Relaxed structures from a DFT study of interstitial H at the Si core of the basal 90° Shockley partial in SiC (P63mc)

They can include metastable forms and reference structures, such as a clean host or a free molecule. Learned potentials proposed many of the starting structures, and made any amorphous part.

The defect in the dipole's cell (C448HSi448, charge +1), relaxed in r2SCAN:
897
Lattice="19.5304 -20.1947 -1.4829 17.7455 20.1947 1.5496 0 0 12.3107" pbc="T T T"
C 7.012 -2.98 -0.084
Si 5.335 -2.254 -0.104
C 19.109 -17.97 -0.034
Si 20.907 -17.345 -0.035
C 20.986 -15.451 -0.011
C 15.691 -15.425 -0.014
Si 17.467 -14.801 -0.008
Si 22.779 -14.826 -0.004
C 17.5 -12.908 0.013
C 22.816 -12.92 0.022
Si 15.738 -12.276 0.015
Si 21.043 -12.286 0.021
Si 26.39 -12.314 0.046
C 10.428 -10.418 0.024
C 15.735 -10.398 0.034
C 21.052 -10.39 0.04
Si 13.963 -9.779 0.034
Si 19.272 -9.76 0.041
Si 24.62 -9.747 0.049
C 8.648 -7.953 0.006
Si 10.419 -7.357 0.038
C 31.816 -5.317 0.028
Si 6.936 -4.853 -0.032
Si 28.181 -4.578 0.037
C 33.743 -2.814 -0.006
C 28.174 -2.596 0.003
Si 31.979 -2.156 -0.017
C 26.399 -10.394 0.051
C 13.94 -7.902 0.052
C 19.249 -7.864 0.061
C 24.616 -7.828 0.064
C 29.974 -7.822 0.051
Si 15.695 -7.259 0.061
Si 21.021 -7.232 0.066
Si 26.399 -7.178 0.065
C 10.412 -5.509 0.062
C 15.643 -5.376 0.086
C 20.966 -5.339 0.087
C 26.384 -5.252 0.079
Si 12.138 -4.819 0.085
Si 17.389 -4.728 0.091
Si 22.734 -4.695 0.094
C 12.083 -2.935 0.133
C 17.274 -2.836 0.115
C 22.616 -2.8 0.124
Si 15.477 -2.219 0.125
Si 20.785 -2.189 0.118
Si 26.226 -2.076 0.129
C 20.567 -0.305 0.139
Si 18.759 0.323 0.129
Si 10.32 -2.408 0.157
C 15.25 -0.334 0.152
Si 13.423 0.279 0.198
Si 24.039 0.371 0.193
C 25.842 -0.217 0.288
C 9.896 -0.574 0.452
C 8.31 -0.559 1.101
C 29.626 -0.195 1.312
C 4.439 -2.876 1.448
Si 7.891 -2.392 1.442
C 2.935 -0.318 1.411
Si 4.763 0.293 1.365
Si 31.421 0.386 1.433
C 4.941 2.184 1.429
Si 6.78 2.768 1.438
Si 18.252 -17.332 1.507
C 23.659 -15.47 1.531
C 18.33 -15.441 1.527
Si 14.836 -14.776 1.529
Si 20.114 -14.811 1.532
Si 7.767 -7.351 1.538
C 7.78 -5.496 1.521
C 31.003 -2.758 1.531
Si 2.717 -2.214 1.45
Si 34.678 -2.187 1.527
Si 29.214 -2.053 1.505
C 34.892 -0.293 1.495
Si 36.695 0.333 1.503
C 31.591 2.274 1.501
Si 33.368 2.883 1.514
Si 28.166 3.023 1.531
C 6.821 4.678 1.494
C 28.179 4.867 1.542
Si 29.95 5.452 1.541
Si 10.43 10.439 1.544
C 15.801 12.31 1.53
C 21.1 12.283 1.534
Si 17.586 12.931 1.527
Si 22.872 12.887 1.535
Si 12.244 12.973 1.529
C 17.647 14.824 1.506
C 22.909 14.763 1.511
Si 14.105 15.482 1.504
Si 19.438 15.451 1.5
C 19.558 17.349 1.469
Si 17.817 17.995 1.47
C 14.857 -12.895 1.55
C 20.152 -12.913 1.555
C 25.489 -12.944 1.577
Si 13.092 -12.271 1.552
Si 18.384 -12.282 1.556
Si 23.714 -12.294 1.567
C 13.087 -10.407 1.569
C 18.388 -10.394 1.576
C 23.726 -10.388 1.583
Si 11.312 -9.807 1.567
Si 16.613 -9.765 1.577
Si 21.942 -9.755 1.583
Si 27.292 -9.747 1.594
C 11.301 -7.947 1.578
C 16.587 -7.876 1.597
C 21.928 -7.85 1.601
C 27.296 -7.816 1.6
Si 13.053 -7.299 1.593
Si 18.35 -7.244 1.603
Si 23.706 -7.211 1.606
Si 29.08 -7.171 1.589
C 13.018 -5.426 1.62
C 18.293 -5.356 1.625
C 23.665 -5.31 1.626
C 29.094 -5.233 1.577
Si 9.542 -4.918 1.603
Si 14.75 -4.753 1.629
Si 20.05 -4.716 1.63
Si 30.928 -4.662 1.564
Si 25.444 -4.647 1.628
C 10.509 2.085 1.649
C 15.934 2.202 1.65
C 21.245 2.229 1.644
C 26.43 2.388 1.636
Si 12.301 2.77 1.648
Si 17.695 2.838 1.639
Si 22.98 2.879 1.643
C 12.236 4.673 1.604
C 17.612 4.727 1.611
C 22.919 4.761 1.609
Si 8.627 5.288 1.561
Si 14.018 5.332 1.603
Si 19.374 5.367 1.606
Si 24.66 5.433 1.595
C 8.636 7.221 1.555
C 13.991 7.24 1.579
C 19.338 7.258 1.583
C 24.642 7.3 1.577
C 29.954 7.318 1.56
Si 12.203 7.865 1.57
Si 17.556 7.88 1.578
Si 22.867 7.896 1.579
Si 28.18 7.922 1.563
C 12.206 9.78 1.551
C 17.55 9.771 1.557
C 22.856 9.766 1.562
Si 15.776 10.407 1.551
Si 21.088 10.397 1.556
Si 26.396 10.38 1.566
C 9.558 -3.088 1.667
C 14.649 -2.86 1.662
C 19.929 -2.822 1.653
C 25.35 -2.744 1.663
Si 12.865 -2.26 1.682
Si 18.119 -2.202 1.655
Si 23.482 -2.159 1.665
C 17.912 -0.317 1.668
C 23.214 -0.28 1.715
Si 16.099 0.309 1.682
Si 21.409 0.339 1.678
C 12.575 -0.378 1.764
Si 10.703 0.186 1.892
Si 26.622 0.544 1.878
Si 7.494 0.207 2.748
Si 28.835 0.548 2.812
C 5.622 -0.36 2.875
C 19.108 -17.97 3.043
Si 20.907 -17.345 3.042
Si 6.936 -4.853 3.045
C 7.013 -2.98 2.994
Si 5.335 -2.254 2.974
C 32.242 -0.264 2.982
Si 2.08 0.321 2.959
Si 34.045 0.349 3.025
C 7.686 2.106 2.968
C 2.245 2.213 2.982
C 34.21 2.239 3.049
C 29.011 2.393 3.044
Si 4.06 2.827 2.976
Si 30.772 2.944 3.046
Si 5.932 5.333 3.034
C 14.979 14.84 3.046
C 20.291 14.807 3.045
Si 22.072 15.422 3.041
Si 16.783 15.464 3.041
C 16.9 17.362 3.015
C 20.986 -15.451 3.067
C 15.691 -15.425 3.064
Si 17.466 -14.801 3.069
Si 22.779 -14.826 3.074
C 17.5 -12.908 3.091
C 22.816 -12.92 3.1
Si 15.737 -12.276 3.092
Si 21.043 -12.286 3.098
Si 26.39 -12.314 3.123
C 10.428 -10.419 3.103
C 15.735 -10.398 3.111
C 21.052 -10.39 3.118
C 26.399 -10.394 3.129
Si 13.962 -9.78 3.112
Si 19.272 -9.76 3.119
Si 24.619 -9.748 3.127
C 8.648 -7.953 3.083
C 13.94 -7.902 3.13
C 19.249 -7.864 3.138
C 24.615 -7.829 3.142
C 29.973 -7.822 3.129
Si 10.419 -7.357 3.116
Si 15.695 -7.259 3.139
Si 21.02 -7.232 3.143
Si 26.399 -7.179 3.142
C 10.412 -5.509 3.14
C 31.814 -5.316 3.105
Si 28.179 -4.577 3.114
C 33.74 -2.812 3.071
C 28.169 -2.599 3.08
Si 31.974 -2.152 3.056
Si 9.544 2.693 3.139
C 9.528 4.628 3.119
C 14.933 4.711 3.149
C 20.272 4.738 3.149
C 25.544 4.831 3.135
C 30.813 4.815 3.073
Si 11.319 5.297 3.133
Si 16.706 5.354 3.144
Si 22.025 5.384 3.143
Si 27.299 5.468 3.091
C 11.31 7.222 3.111
C 16.67 7.252 3.12
C 21.994 7.267 3.121
C 27.294 7.325 3.101
Si 9.531 7.866 3.095
Si 14.883 7.873 3.115
Si 20.217 7.885 3.118
Si 25.518 7.913 3.112
C 9.537 9.791 3.083
C 14.882 9.773 3.093
C 20.207 9.767 3.098
C 25.51 9.772 3.106
Si 13.105 10.416 3.087
Si 18.438 10.404 3.092
Si 23.737 10.386 3.099
C 13.127 12.329 3.07
C 18.458 12.299 3.07
C 23.739 12.258 3.079
Si 14.922 12.943 3.066
Si 20.235 12.918 3.068
C 15.643 -5.376 3.164
C 20.966 -5.34 3.164
C 26.383 -5.255 3.156
Si 12.138 -4.819 3.163
Si 17.389 -4.729 3.168
Si 22.734 -4.696 3.17
C 12.083 -2.935 3.211
C 17.274 -2.836 3.192
C 22.616 -2.801 3.197
Si 10.32 -2.408 3.234
Si 15.477 -2.219 3.203
Si 20.785 -2.189 3.194
Si 26.224 -2.079 3.204
C 15.251 -0.334 3.23
C 20.565 -0.305 3.21
Si 18.759 0.323 3.204
C 13.243 2.171 3.199
C 18.6 2.215 3.182
C 23.863 2.26 3.188
Si 15.015 2.819 3.183
Si 20.349 2.853 3.177
Si 25.564 2.973 3.169
Si 13.423 0.279 3.276
Si 24.036 0.371 3.263
C 25.835 -0.222 3.369
C 9.896 -0.574 3.53
C 8.31 -0.559 4.179
C 29.624 -0.194 4.391
Si 4.763 0.293 4.442
C 4.44 -2.876 4.525
Si 7.891 -2.392 4.52
Si 2.717 -2.214 4.528
C 2.935 -0.318 4.489
Si 31.419 0.387 4.504
C 4.941 2.184 4.507
Si 6.78 2.768 4.516
C 19.558 17.348 4.547
Si 17.817 17.995 4.548
C 18.014 19.891 4.522
Si 18.253 -17.332 4.584
C 23.659 -15.47 4.609
C 18.331 -15.441 4.605
Si 14.836 -14.776 4.606
Si 20.114 -14.811 4.609
C 14.856 -12.895 4.628
C 20.152 -12.912 4.633
Si 13.091 -12.273 4.629
Si 18.385 -12.282 4.633
Si 23.714 -12.294 4.645
C 13.087 -10.409 4.647
Si 11.312 -9.807 4.644
Si 7.767 -7.351 4.616
C 7.78 -5.496 4.599
Si 30.927 -4.661 4.641
C 31 -2.758 4.608
Si 34.676 -2.187 4.603
Si 29.211 -2.053 4.578
C 34.887 -0.292 4.566
Si 36.693 0.333 4.577
C 31.59 2.273 4.577
Si 33.367 2.883 4.589
Si 28.168 3.024 4.599
C 6.821 4.678 4.572
C 28.178 4.867 4.619
Si 8.627 5.288 4.639
Si 29.95 5.452 4.616
C 8.636 7.221 4.633
C 29.954 7.318 4.637
Si 12.203 7.865 4.647
Si 28.179 7.92 4.641
C 12.206 9.78 4.628
C 17.55 9.771 4.635
C 22.856 9.765 4.64
Si 10.43 10.439 4.621
Si 15.776 10.407 4.629
Si 21.088 10.397 4.634
Si 26.397 10.38 4.644
C 15.801 12.31 4.608
C 21.1 12.283 4.612
Si 17.586 12.931 4.605
Si 22.872 12.887 4.613
Si 12.243 12.974 4.606
C 17.647 14.824 4.583
C 22.91 14.763 4.589
Si 14.103 15.484 4.581
Si 19.438 15.451 4.578
C 25.489 -12.944 4.655
C 18.388 -10.394 4.653
C 23.725 -10.388 4.661
Si 16.613 -9.765 4.654
Si 21.942 -9.755 4.661
Si 27.292 -9.747 4.672
C 11.301 -7.947 4.655
C 16.587 -7.876 4.674
C 21.927 -7.85 4.679
C 27.296 -7.816 4.678
Si 13.053 -7.299 4.671
Si 18.35 -7.243 4.68
Si 23.705 -7.211 4.684
Si 29.08 -7.171 4.667
C 13.018 -5.426 4.698
C 18.293 -5.356 4.703
C 23.663 -5.31 4.703
C 29.093 -5.232 4.655
Si 9.542 -4.918 4.68
Si 14.75 -4.753 4.707
Si 20.05 -4.715 4.708
Si 25.442 -4.651 4.704
C 9.558 -3.088 4.745
C 14.649 -2.86 4.739
C 19.93 -2.821 4.731
C 25.346 -2.749 4.737
Si 18.119 -2.202 4.732
Si 23.476 -2.163 4.739
C 17.914 -0.317 4.745
Si 21.397 0.339 4.75
C 10.509 2.085 4.726
C 15.934 2.202 4.727
C 21.242 2.23 4.721
C 26.43 2.389 4.711
Si 12.302 2.77 4.725
Si 17.695 2.838 4.716
Si 22.976 2.881 4.715
C 12.236 4.673 4.682
C 17.612 4.727 4.688
C 22.918 4.762 4.686
Si 14.018 5.332 4.681
Si 19.374 5.366 4.684
Si 24.659 5.433 4.671
C 13.991 7.24 4.656
C 19.338 7.258 4.66
C 24.642 7.299 4.656
Si 17.556 7.88 4.656
Si 22.866 7.895 4.656
Si 12.866 -2.26 4.76
C 12.575 -0.378 4.842
C 23.195 -0.283 4.779
Si 16.099 0.309 4.759
Si 26.617 0.547 4.94
Si 10.703 0.186 4.97
Si 7.494 0.207 5.825
Si 28.834 0.552 5.884
C 5.622 -0.36 5.953
Si 2.079 0.321 6.036
C 7.686 2.106 6.045
C 19.108 -17.97 6.12
Si 20.907 -17.345 6.12
C 20.986 -15.45 6.144
C 15.692 -15.424 6.141
Si 17.468 -14.8 6.147
Si 6.936 -4.853 6.123
C 7.013 -2.98 6.072
C 33.74 -2.812 6.148
Si 5.335 -2.254 6.052
Si 31.975 -2.155 6.131
C 32.25 -0.267 6.051
Si 34.051 0.349 6.098
C 2.245 2.213 6.059
C 34.211 2.239 6.126
C 29.012 2.392 6.116
Si 4.06 2.827 6.054
Si 30.775 2.946 6.119
Si 5.932 5.333 6.112
C 13.127 12.33 6.148
C 18.458 12.299 6.148
Si 14.922 12.943 6.143
Si 20.235 12.918 6.146
C 14.978 14.841 6.123
C 20.291 14.807 6.122
Si 22.072 15.422 6.119
Si 16.782 15.464 6.118
C 16.9 17.362 6.092
Si 22.779 -14.826 6.151
C 17.5 -12.908 6.169
C 22.816 -12.92 6.178
Si 15.738 -12.276 6.17
Si 21.043 -12.286 6.176
Si 26.39 -12.314 6.201
C 10.428 -10.419 6.18
C 15.736 -10.398 6.189
C 21.052 -10.39 6.195
C 26.399 -10.394 6.207
Si 13.963 -9.78 6.189
Si 19.272 -9.76 6.196
Si 24.619 -9.748 6.204
C 8.648 -7.954 6.161
C 13.94 -7.902 6.208
C 19.249 -7.863 6.216
C 24.615 -7.828 6.219
C 29.973 -7.822 6.207
Si 10.42 -7.357 6.194
Si 15.695 -7.259 6.216
Si 21.021 -7.232 6.221
Si 26.399 -7.178 6.22
C 10.412 -5.509 6.218
C 15.643 -5.376 6.241
C 20.966 -5.339 6.242
C 26.383 -5.252 6.234
C 31.814 -5.315 6.183
Si 12.138 -4.819 6.241
Si 17.389 -4.728 6.246
Si 22.734 -4.695 6.248
Si 28.18 -4.577 6.192
C 28.168 -2.589 6.16
Si 9.544 2.693 6.217
Si 25.56 2.976 6.234
C 9.528 4.628 6.196
C 14.933 4.711 6.226
C 20.272 4.738 6.227
C 25.543 4.828 6.214
C 30.813 4.814 6.151
Si 11.32 5.297 6.211
Si 16.706 5.354 6.222
Si 22.024 5.384 6.221
Si 27.3 5.462 6.169
C 11.31 7.222 6.188
C 16.67 7.252 6.198
C 21.994 7.267 6.199
C 27.295 7.32 6.18
Si 9.531 7.866 6.172
Si 14.883 7.873 6.192
Si 20.217 7.884 6.196
Si 25.519 7.912 6.19
C 9.537 9.791 6.161
C 14.882 9.773 6.171
C 20.207 9.767 6.176
C 25.511 9.77 6.184
Si 13.105 10.417 6.165
Si 18.438 10.404 6.17
Si 23.737 10.386 6.176
C 23.74 12.258 6.157
C 12.083 -2.935 6.288
C 17.274 -2.836 6.27
C 22.615 -2.799 6.276
Si 10.32 -2.408 6.312
Si 15.478 -2.219 6.28
Si 20.784 -2.188 6.272
Si 26.214 -2.095 6.277
C 15.251 -0.334 6.308
C 20.566 -0.303 6.289
Si 18.758 0.323 6.282
Si 23.987 0.372 6.322
C 13.243 2.171 6.277
C 18.6 2.215 6.26
C 23.858 2.262 6.263
Si 15.015 2.819 6.261
Si 20.348 2.853 6.255
C 25.786 -0.233 6.407
Si 13.424 0.279 6.354
C 9.896 -0.574 6.608
C 8.31 -0.559 7.256
C 29.637 -0.181 7.472
Si 4.763 0.293 7.52
C 4.439 -2.876 7.603
Si 7.891 -2.392 7.597
Si 2.717 -2.214 7.606
C 2.935 -0.318 7.566
C 34.888 -0.292 7.644
Si 31.45 0.389 7.569
C 4.941 2.184 7.584
Si 6.78 2.768 7.593
C 6.821 4.678 7.649
C 19.558 17.349 7.624
Si 17.816 17.995 7.625
C 18.012 19.891 7.598
Si 18.254 -17.331 7.662
C 23.659 -15.47 7.686
C 18.331 -15.441 7.683
Si 14.839 -14.775 7.684
Si 20.115 -14.811 7.687
C 14.856 -12.896 7.705
C 20.152 -12.912 7.71
C 25.489 -12.944 7.732
Si 13.091 -12.273 7.707
Si 18.385 -12.282 7.711
Si 23.714 -12.294 7.722
C 13.087 -10.409 7.723
C 18.388 -10.394 7.731
C 23.725 -10.387 7.739
Si 11.313 -9.807 7.722
Si 16.613 -9.765 7.732
Si 21.942 -9.755 7.739
Si 27.292 -9.747 7.749
C 11.301 -7.947 7.733
Si 7.767 -7.351 7.694
Si 13.053 -7.298 7.748
Si 29.08 -7.171 7.745
C 7.78 -5.496 7.677
C 29.093 -5.229 7.733
Si 30.928 -4.662 7.719
C 31.003 -2.756 7.686
Si 34.677 -2.187 7.68
Si 29.217 -2.054 7.661
Si 36.693 0.333 7.655
C 31.594 2.277 7.654
Si 33.374 2.886 7.667
Si 28.176 3.002 7.671
C 28.175 4.847 7.701
Si 8.627 5.288 7.716
Si 29.947 5.447 7.693
C 8.636 7.221 7.71
C 13.991 7.24 7.734
C 19.338 7.258 7.738
C 24.642 7.298 7.733
C 29.951 7.313 7.715
Si 12.203 7.865 7.725
Si 17.556 7.88 7.734
Si 22.866 7.895 7.734
Si 28.179 7.921 7.719
C 12.206 9.78 7.706
C 17.55 9.771 7.712
C 22.856 9.765 7.718
Si 10.43 10.439 7.699
Si 15.776 10.407 7.706
Si 21.088 10.397 7.711
Si 26.397 10.38 7.721
C 15.801 12.31 7.685
C 21.1 12.283 7.689
Si 17.586 12.931 7.683
Si 22.872 12.887 7.69
Si 12.244 12.974 7.684
C 17.647 14.824 7.661
C 22.91 14.763 7.667
Si 14.104 15.483 7.658
Si 19.438 15.451 7.656
C 16.587 -7.876 7.752
C 21.927 -7.85 7.757
C 27.296 -7.815 7.756
Si 18.35 -7.243 7.758
Si 23.705 -7.211 7.761
C 13.018 -5.426 7.775
C 18.293 -5.355 7.78
C 23.663 -5.309 7.781
Si 9.542 -4.918 7.758
Si 14.75 -4.753 7.785
Si 20.05 -4.715 7.786
Si 25.442 -4.649 7.784
C 9.558 -3.088 7.822
C 14.65 -2.86 7.817
C 19.93 -2.821 7.809
C 25.345 -2.745 7.819
Si 12.866 -2.26 7.837
Si 18.12 -2.202 7.81
Si 23.474 -2.16 7.82
C 17.914 -0.316 7.824
Si 16.1 0.309 7.837
Si 21.396 0.34 7.834
C 10.509 2.085 7.804
C 15.934 2.202 7.805
C 21.241 2.23 7.799
C 26.43 2.372 7.79
Si 12.302 2.77 7.803
Si 17.695 2.838 7.795
Si 22.974 2.882 7.798
C 12.236 4.673 7.76
C 17.612 4.726 7.766
C 22.917 4.761 7.764
Si 14.018 5.332 7.759
Si 19.374 5.366 7.762
Si 24.657 5.433 7.75
C 12.575 -0.378 7.92
C 23.2 -0.277 7.869
Si 10.703 0.186 8.048
Si 26.354 0.564 7.956
H 27.712 0.128 8.56
Si 7.494 0.207 8.903
C 5.622 -0.36 9.03
Si 29.095 0.573 9.048
C 7.012 -2.98 9.149
Si 5.335 -2.254 9.129
C 32.25 -0.261 9.136
Si 2.079 0.321 9.114
C 7.686 2.106 9.123
C 2.245 2.213 9.137
Si 4.06 2.827 9.132
C 19.108 -17.969 9.199
Si 20.908 -17.345 9.198
C 20.986 -15.45 9.222
C 15.692 -15.424 9.22
Si 17.468 -14.799 9.225
Si 22.779 -14.826 9.229
C 17.5 -12.908 9.246
Si 15.738 -12.276 9.248
C 8.648 -7.953 9.239
Si 6.936 -4.853 9.201
C 33.742 -2.812 9.226
C 28.172 -2.584 9.239
Si 31.978 -2.154 9.212
Si 34.054 0.351 9.178
C 34.212 2.24 9.205
C 29.009 2.382 9.207
Si 30.791 2.953 9.204
C 30.811 4.814 9.23
Si 5.932 5.333 9.19
Si 27.299 5.463 9.248
Si 9.531 7.866 9.25
C 9.537 9.791 9.238
C 14.882 9.773 9.249
Si 13.105 10.416 9.242
Si 18.438 10.404 9.247
C 13.128 12.33 9.225
C 18.458 12.299 9.225
C 23.74 12.258 9.235
Si 14.922 12.943 9.221
Si 20.235 12.918 9.224
C 14.979 14.841 9.2
C 20.291 14.807 9.2
Si 22.072 15.422 9.196
Si 16.783 15.464 9.196
C 16.9 17.363 9.17
C 22.816 -12.92 9.255
Si 21.043 -12.286 9.254
Si 26.39 -12.314 9.279
C 10.428 -10.418 9.257
C 15.735 -10.398 9.266
C 21.052 -10.39 9.273
C 26.399 -10.394 9.285
Si 13.963 -9.78 9.267
Si 19.272 -9.76 9.274
Si 24.62 -9.747 9.282
C 13.94 -7.902 9.285
C 19.249 -7.863 9.294
C 24.616 -7.828 9.297
C 29.974 -7.822 9.284
Si 10.42 -7.357 9.271
Si 15.695 -7.259 9.294
Si 21.021 -7.231 9.299
Si 26.399 -7.178 9.299
C 10.412 -5.509 9.295
C 15.643 -5.376 9.319
C 20.966 -5.338 9.32
C 26.384 -5.251 9.312
C 31.816 -5.316 9.259
Si 12.138 -4.819 9.318
Si 17.389 -4.728 9.324
Si 22.734 -4.695 9.327
Si 28.18 -4.575 9.27
C 17.274 -2.836 9.348
C 18.6 2.215 9.338
C 23.858 2.262 9.343
Si 9.544 2.693 9.295
Si 15.015 2.819 9.339
Si 20.348 2.853 9.334
Si 25.559 2.976 9.343
C 9.528 4.628 9.274
C 14.933 4.711 9.304
C 20.272 4.738 9.306
C 25.544 4.827 9.288
Si 11.319 5.297 9.289
Si 16.706 5.354 9.3
Si 22.024 5.384 9.3
C 11.31 7.222 9.266
C 16.67 7.252 9.276
C 21.994 7.267 9.277
C 27.294 7.321 9.255
Si 14.883 7.873 9.27
Si 20.217 7.884 9.274
Si 25.518 7.912 9.268
C 20.207 9.767 9.253
C 25.511 9.77 9.261
Si 23.737 10.386 9.254
C 12.083 -2.935 9.366
C 22.616 -2.798 9.356
Si 10.32 -2.408 9.39
Si 15.478 -2.219 9.358
Si 20.784 -2.188 9.351
Si 26.214 -2.08 9.359
C 15.251 -0.334 9.385
C 20.567 -0.304 9.371
Si 13.423 0.279 9.432
Si 18.759 0.323 9.362
Si 23.997 0.372 9.437
C 13.243 2.171 9.355
C 25.801 -0.212 9.519
C 9.896 -0.574 9.685
C 8.31 -0.559 10.334
C 2.934 -0.318 10.644
C 29.687 -0.206 10.591
Si 4.763 0.293 10.597
Si 18.254 -17.331 10.741
C 4.439 -2.876 10.68
Si 7.891 -2.392 10.675
Si 2.717 -2.214 10.683
Si 29.223 -2.067 10.744
C 34.888 -0.291 10.724
Si 36.694 0.334 10.734
Si 31.473 0.386 10.688
C 4.941 2.184 10.662
C 31.598 2.275 10.737
Si 6.78 2.768 10.671
Si 33.375 2.886 10.748
C 6.821 4.678 10.727
C 17.647 14.824 10.738
C 22.909 14.763 10.744
Si 14.104 15.483 10.736
Si 19.438 15.451 10.733
C 19.558 17.349 10.702
Si 17.816 17.995 10.703
C 18.012 19.891 10.676
C 23.659 -15.47 10.764
C 18.331 -15.441 10.76
Si 14.837 -14.776 10.763
Si 20.114 -14.811 10.765
C 14.857 -12.895 10.783
C 20.152 -12.912 10.788
C 25.489 -12.944 10.81
Si 13.092 -12.271 10.785
Si 18.385 -12.282 10.789
Si 23.714 -12.294 10.8
C 13.087 -10.407 10.801
C 18.388 -10.394 10.809
C 23.726 -10.387 10.816
Si 11.313 -9.807 10.799
Si 16.613 -9.765 10.81
Si 21.942 -9.754 10.816
Si 27.292 -9.747 10.827
C 11.301 -7.947 10.81
C 16.587 -7.876 10.83
C 21.928 -7.849 10.835
C 27.297 -7.815 10.834
Si 7.767 -7.351 10.771
Si 13.053 -7.298 10.826
Si 18.35 -7.243 10.836
Si 23.706 -7.21 10.839
Si 29.081 -7.171 10.822
C 7.78 -5.496 10.754
C 29.095 -5.231 10.809
Si 9.542 -4.918 10.835
Si 30.931 -4.665 10.797
C 31.009 -2.763 10.764
Si 34.678 -2.187 10.759
Si 28.163 3.023 10.775
C 12.236 4.673 10.837
C 17.612 4.726 10.844
C 22.918 4.761 10.843
C 28.179 4.864 10.775
Si 8.627 5.288 10.794
Si 14.018 5.332 10.836
Si 19.375 5.366 10.84
Si 24.659 5.432 10.83
Si 29.949 5.452 10.776
C 8.636 7.221 10.788
C 13.991 7.24 10.812
C 19.338 7.258 10.816
C 24.642 7.298 10.81
C 29.953 7.317 10.793
Si 12.203 7.865 10.803
Si 17.556 7.88 10.811
Si 22.866 7.895 10.812
Si 28.179 7.921 10.796
C 12.206 9.78 10.784
C 17.55 9.771 10.79
C 22.856 9.765 10.795
Si 10.43 10.439 10.777
Si 15.776 10.407 10.784
Si 21.088 10.397 10.789
Si 26.397 10.38 10.799
C 15.801 12.31 10.763
C 21.1 12.283 10.767
Si 17.586 12.931 10.76
Si 22.872 12.887 10.768
Si 12.244 12.973 10.761
C 13.018 -5.426 10.853
C 18.293 -5.356 10.858
C 23.665 -5.308 10.859
Si 14.75 -4.753 10.862
Si 20.05 -4.715 10.864
Si 25.444 -4.646 10.862
C 9.558 -3.088 10.9
C 14.649 -2.86 10.895
C 19.93 -2.821 10.887
C 25.35 -2.741 10.898
Si 12.865 -2.26 10.915
Si 18.12 -2.202 10.888
Si 23.477 -2.161 10.901
C 17.914 -0.317 10.902
Si 16.099 0.309 10.915
Si 21.4 0.339 10.917
C 10.509 2.085 10.882
C 15.934 2.202 10.883
C 21.243 2.229 10.878
C 26.43 2.391 10.871
Si 12.302 2.77 10.881
Si 17.695 2.838 10.873
Si 22.976 2.881 10.88
C 12.575 -0.378 10.997
C 23.201 -0.282 10.959
Si 10.703 0.186 11.125
Si 26.617 0.548 11.104
Si 7.494 0.207 11.981
C 5.622 -0.36 12.108
Si 28.841 0.549 12.054
C 32.264 -0.268 12.231
Si 2.079 0.321 12.192
C 7.686 2.106 12.201
C 2.245 2.213 12.215
Si 4.06 2.827 12.209
C 16.9 17.363 12.247
Si 34.058 0.349 12.264
C 34.213 2.239 12.284
C 29.011 2.392 12.281
Si 30.774 2.945 12.284
C 30.813 4.814 12.307
Si 5.932 5.333 12.267
Si 27.299 5.467 12.326
C 11.31 7.222 12.344
C 27.294 7.324 12.333
Si 9.531 7.866 12.328
Si 14.883 7.873 12.348
Si 25.518 7.913 12.345
C 9.537 9.791 12.316
C 14.882 9.773 12.326
C 20.207 9.767 12.331
C 25.51 9.771 12.339
Si 13.105 10.416 12.32
Si 18.438 10.404 12.325
Si 23.737 10.386 12.332
C 13.127 12.33 12.303
C 18.458 12.299 12.303
C 23.739 12.258 12.312
Si 14.922 12.943 12.299
Si 20.235 12.918 12.301
C 14.979 14.841 12.278
C 20.291 14.807 12.277
Si 22.072 15.422 12.274
Si 16.783 15.464 12.273
C 13.243 2.171 12.432
C 18.6 2.215 12.416
C 23.864 2.26 12.421
Si 9.544 2.693 12.372
Si 15.015 2.819 12.417
Si 20.349 2.853 12.412
Si 25.564 2.972 12.41
C 9.528 4.628 12.351
C 14.933 4.711 12.382
C 20.273 4.738 12.383
C 25.544 4.83 12.368
Si 11.319 5.297 12.366
Si 16.706 5.354 12.377
Si 22.025 5.384 12.378
C 16.67 7.252 12.353
C 21.994 7.267 12.354
Si 20.217 7.885 12.351
C 18.012 19.891 13.755
